Relaxed structures from a DFT study of a neutral Al atom on Si's site in clean Si(001)-2×1, calculated in a cell of four dimers

They can include metastable forms and reference structures, such as a clean host or a free molecule. Learned potentials proposed many of the starting structures, and made any amorphous part.

A slab (AlH16Si111), relaxed in r2SCAN+rVV10 with the first 32 atoms held:
128
Lattice="10.8716 0 0 0 10.8716 0 0 0 32.5" pbc="T T F"
H 3.276 0.558 6
H 8.711 0.558 6
H 4.878 2.16 6
H 10.314 2.16 6
H 0.558 3.276 6
H 5.994 3.276 6
H 2.16 4.878 6
H 7.596 4.878 6
H 3.276 5.994 6
H 8.711 5.994 6
H 4.878 7.596 6
H 10.314 7.596 6
H 0.558 8.711 6
H 5.994 8.711 6
H 2.16 10.314 6
H 7.596 10.314 6
Si 4.077 1.359 6.968
Si 9.513 1.359 6.968
Si 1.359 4.077 6.968
Si 6.795 4.077 6.968
Si 4.077 6.795 6.968
Si 9.513 6.795 6.968
Si 1.359 9.513 6.968
Si 6.795 9.513 6.968
Si 0 0 8.327
Si 5.436 0 8.327
Si 2.718 2.718 8.327
Si 8.154 2.718 8.327
Si 0 5.436 8.327
Si 5.436 5.436 8.327
Si 2.718 8.154 8.327
Si 8.154 8.154 8.327
Si 6.795 1.348 9.681
Si 1.359 1.359 9.684
Si 4.076 4.076 9.69
Si 9.523 4.076 9.673
Si 1.348 6.795 9.681
Si 6.795 6.795 9.682
Si 4.076 9.523 9.673
Si 9.513 9.513 9.692
Si 5.443 2.706 11.048
Si 2.706 5.443 11.048
Si 8.166 5.428 11.034
Si 5.428 8.166 11.034
Si 2.72 0.001 11.052
Si 0.001 2.72 11.052
Si 10.87 8.151 11.066
Si 8.151 10.87 11.066
Si 4.071 1.359 12.416
Si 9.523 1.36 12.414
Si 1.359 4.071 12.416
Si 6.831 4.052 12.36
Si 4.052 6.831 12.359
Si 9.501 6.788 12.416
Si 1.36 9.523 12.414
Si 6.788 9.501 12.416
Si 0.006 0.006 13.793
Si 2.694 2.694 13.794
Si 8.165 2.731 13.779
Al 5.444 5.444 13.805
Si 10.866 5.43 13.779
Si 2.731 8.165 13.779
Si 8.151 8.151 13.796
Si 5.43 10.866 13.779
Si 6.792 1.369 15.112
Si 4.035 4.035 15.145
Si 1.369 6.792 15.112
Si 9.514 9.514 15.112
Si 1.349 1.349 15.166
Si 9.511 4.087 15.165
Si 6.829 6.829 15.206
Si 4.087 9.511 15.165
Si 8.149 0.003 16.469
Si 5.419 2.705 16.485
Si 10.87 2.724 16.545
Si 2.705 5.42 16.485
Si 0.003 8.149 16.469
Si 2.723 10.87 16.545
Si 8.17 5.453 16.564
Si 5.453 8.17 16.564
Si 9.482 1.335 17.861
Si 4.11 1.372 17.884
Si 1.371 4.111 17.884
Si 6.765 4.053 17.856
Si 4.052 6.766 17.856
Si 9.559 6.818 17.885
Si 1.336 9.482 17.861
Si 6.819 9.559 17.885
Si 8.09 2.663 19.226
Si 2.776 2.777 19.23
Si 5.414 5.414 19.229
Si 2.663 8.09 19.228
Si 8.217 8.216 19.23
Si 10.85 10.849 19.225
Si 5.459 0.024 19.26
Si 0.025 5.459 19.263
Si 1.381 1.381 20.464
Si 9.481 4.052 20.476
Si 6.819 6.819 20.465
Si 4.053 9.481 20.477
Si 6.774 1.348 20.714
Si 4.098 4.102 20.704
Si 1.349 6.774 20.717
Si 9.539 9.536 20.703
Si 2.716 -0.001 21.804
Si 10.87 2.714 21.804
Si 8.148 5.437 21.809
Si 5.439 8.149 21.81
Si 8.157 0.002 22.107
Si 5.434 2.725 22.116
Si 2.726 5.436 22.121
Si 0.004 8.158 22.112
Si 3.92 1.359 23.347
Si 1.356 3.92 23.347
Si 9.361 6.795 23.347
Si 6.798 9.36 23.347
Si 9.515 1.511 23.351
Si 6.943 4.087 23.358
Si 4.086 6.948 23.361
Si 1.516 9.517 23.353
Si 0.701 0.702 24.09
Si 10.165 4.73 24.077
Si 6.149 6.15 24.095
Si 4.74 10.174 24.082
Si 2.271 2.272 24.807
Si 8.597 3.163 24.803
Si 7.723 7.721 24.812
Si 3.171 8.607 24.807
